Relaxed structures: CaMg2P2

In CaMg2P2, every P atom was replaced by As or Sb. Each began in the structure of CaMg2P2, and the atoms and the lattice relaxed within its symmetry.

CaMg2P2 (P-3m1), relaxed in LDA (SIESTA):
{"group": "P-3m1", "cell": {"a": 4.198, "c": 6.793}, "sites": [["Ca", "1a", 0, 0, 0], ["Mg", "2d", "1/3", "2/3", 0.3634], ["P", "2d", "1/3", "2/3", 0.7528]]}

CaMg2As2 (P-3m1), held on the lattice of CaMg2P2, relaxed in r2SCAN (VASP):
{"group": "P-3m1", "cell": {"a": 4.228, "c": 6.952}, "sites": [["As", "2d", "1/3", "2/3", 0.7518], ["Ca", "1a", 0, 0, 0], ["Mg", "2d", "1/3", "2/3", 0.3668]]}

CaMg2As2 (P-3m1), held on the lattice of CaMg2P2, relaxed in PBEsol (Quantum ESPRESSO):
{"group": "P-3m1", "cell": {"a": 4.215, "c": 6.864}, "sites": [["As", "2d", "1/3", "2/3", 0.7569], ["Ca", "1a", 0, 0, 0], ["Mg", "2d", "1/3", "2/3", 0.3657]]}

CaMg2As2 (P-3m1), held on the lattice of CaMg2P2, relaxed in LDA (SIESTA):
{"group": "P-3m1", "cell": {"a": 4.198, "c": 6.793}, "sites": [["As", "2d", "1/3", "2/3", 0.759], ["Ca", "1a", 0, 0, 0], ["Mg", "2d", "1/3", "2/3", 0.3652]]}
